Relaxed surfaces of TeGa3Y15S11 (P1)

Miller indices refer to the conventional cell with roughly a = 6.9 Å, b = 10.6 Å, c = 10.6 Å, alpha = 73.4°, beta = 109.1°, gamma = 109.1°. A slab's termination, or an adsorbate's site, needn't be the most stable one. Unless it was free, the lattice is the bulk crystal's, which may come from another functional.

A (-231) slab with N added as an adsorbate (9 Ga, 1 N, 33 S, 3 Te and 45 Y atoms), relaxed in RPBE with the first 59 atoms held:
91
Lattice="14.5795 0 0 3.3505 16.84 0 0 0 21.3566" pbc="T T F"
Te 3.401 2.259 5.869
Ga 11.212 12.337 6.331
S 9.009 1.136 6.418
S 12.298 3.382 6.421
S 10.116 6.719 6.432
Ga 4.482 7.879 6.365
Ga 5.576 13.467 6.402
S 14.489 0.007 6.451
S 6.742 4.464 6.527
S 15.626 5.657 6.528
S 13.465 8.938 6.548
Y 10.617 9.546 6.508
S 14.611 14.621 6.519
S 8.95 15.778 6.548
S 7.842 10.073 6.563
S 16.749 11.252 6.576
Y 11.759 15.185 6.649
Y 15.008 2.846 6.667
Y 9.513 3.935 6.694
Y 7.295 7.281 6.728
Y 16.254 8.445 6.729
Y 5.02 10.671 6.703
Y 8.408 12.93 6.699
Y 17.353 14.028 6.742
Y 11.745 0.557 6.79
Y 6.319 1.652 6.801
Y 3.945 5.157 6.759
Y 12.875 6.182 6.798
Y 13.994 11.791 6.799
Y 6.13 16.21 6.78
Y 14.565 0.028 9.256
S 11.799 0.538 9.406
Y 8.974 1.118 9.426
S 6.124 1.696 9.43
Ga 15.137 2.816 9.407
Y 12.332 3.373 9.416
Ga 9.52 3.878 9.433
Y 6.747 4.474 9.434
Y 1.123 5.646 9.4
S 12.882 6.23 9.416
Y 10.064 6.579 9.418
S 7.278 7.302 9.37
Y 4.469 7.885 9.411
S 1.726 8.425 9.398
Te 10.659 9.527 9.428
Y 7.668 10.169 9.415
S 4.981 10.688 9.428
Y 2.245 11.221 9.427
S 8.371 12.941 9.428
Y 5.585 13.465 9.427
S 17.356 14.043 9.429
Y 14.56 14.613 9.434
Ga 11.776 15.209 9.424
Y 8.981 15.735 9.424
S 3.973 5.059 9.451
Y 13.645 8.952 9.464
S 14.031 11.771 9.486
Y 11.209 12.488 9.452
S 6.177 16.267 9.47
Y 3.341 2.219 9.395
Y 11.659 0.646 12.038
Y 6.274 1.632 12.029
Y 12.735 6.262 12.065
Y 7.233 7.28 12.052
Y 1.699 8.522 12.109
Y 5.018 10.675 12.149
Y 14.003 11.822 12.123
Y 8.395 12.91 12.096
Y 17.349 13.977 12.106
Y 6.306 16.191 12.088
S 3.602 2.014 12.185
Y 9.523 3.942 12.176
Y 3.796 4.989 12.243
Y 11.795 15.153 12.158
Y 0.633 2.987 12.336
S 4.482 7.808 12.253
S 13.377 9.037 12.311
Y 10.59 9.563 12.345
S 5.622 13.498 12.275
S 14.564 14.658 12.336
S 12.249 3.392 12.366
S 6.69 4.427 12.379
S 10.011 6.716 12.379
Ga 7.819 10.099 12.437
S 11.218 12.371 12.373
S 9.004 15.702 12.377
S 8.984 1.125 12.454
Ga 16.798 11.262 12.484
Ga 15.461 5.869 12.761
Te 0.02 0.01 12.936
N 1.999 4.405 13.214

A (-231) slab (9 Ga, 33 S, 3 Te and 45 Y atoms), relaxed in RPBE with the first 59 atoms held:
90
Lattice="14.5795 0 0 3.3505 16.84 0 0 0 21.3566" pbc="T T F"
Te 3.401 2.259 5.869
Ga 11.212 12.337 6.331
S 9.009 1.136 6.418
S 12.298 3.382 6.421
S 10.116 6.719 6.432
Ga 4.482 7.879 6.365
Ga 5.576 13.467 6.402
S 14.489 0.007 6.451
S 6.742 4.464 6.527
S 15.626 5.657 6.528
S 13.465 8.938 6.548
Y 10.617 9.546 6.508
S 14.611 14.621 6.519
S 8.95 15.778 6.548
S 7.842 10.073 6.563
S 16.749 11.252 6.576
Y 11.759 15.185 6.649
Y 15.008 2.846 6.667
Y 9.513 3.935 6.694
Y 7.295 7.281 6.728
Y 16.254 8.445 6.729
Y 5.02 10.671 6.703
Y 8.408 12.93 6.699
Y 17.353 14.028 6.742
Y 11.745 0.557 6.79
Y 6.319 1.652 6.801
Y 3.945 5.157 6.759
Y 12.875 6.182 6.798
Y 13.994 11.791 6.799
Y 6.13 16.21 6.78
Y 14.565 0.028 9.256
S 11.799 0.538 9.406
Y 8.974 1.118 9.426
S 6.124 1.696 9.43
Ga 15.137 2.816 9.407
Y 12.332 3.373 9.416
Ga 9.52 3.878 9.433
Y 6.747 4.474 9.434
Y 1.123 5.646 9.4
S 12.882 6.23 9.416
Y 10.064 6.579 9.418
S 7.278 7.302 9.37
Y 4.469 7.885 9.411
S 1.726 8.425 9.398
Te 10.659 9.527 9.428
Y 7.668 10.169 9.415
S 4.981 10.688 9.428
Y 2.245 11.221 9.427
S 8.371 12.941 9.428
Y 5.585 13.465 9.427
S 17.356 14.043 9.429
Y 14.56 14.613 9.434
Ga 11.776 15.209 9.424
Y 8.981 15.735 9.424
S 3.973 5.059 9.451
Y 13.645 8.952 9.464
S 14.031 11.771 9.486
Y 11.209 12.488 9.452
S 6.177 16.267 9.47
Y 3.338 2.253 9.408
Y 11.63 0.624 12.036
Y 6.207 1.703 12.042
Y 7.277 7.28 12.048
Y 3.942 5.074 12.112
Y 12.884 6.193 12.081
Y 1.705 8.42 12.14
Y 14.003 11.803 12.123
Y 8.394 12.929 12.097
Y 17.348 13.94 12.114
Y 6.284 16.27 12.09
Y 15.161 2.929 12.198
Y 9.534 3.95 12.17
S 4.522 7.826 12.248
Y 5.036 10.67 12.15
Y 11.775 15.167 12.157
S 3.47 2.213 12.298
S 13.41 9.001 12.327
Y 10.623 9.543 12.347
S 5.627 13.543 12.27
S 14.553 14.646 12.337
S 8.945 1.139 12.436
S 12.273 3.367 12.364
S 6.719 4.46 12.391
S 10.088 6.719 12.371
Ga 7.842 10.112 12.443
S 11.219 12.376 12.376
S 8.975 15.757 12.389
Ga 1.132 5.667 12.516
Ga 16.798 11.215 12.472
Te 14.568 0.003 12.925
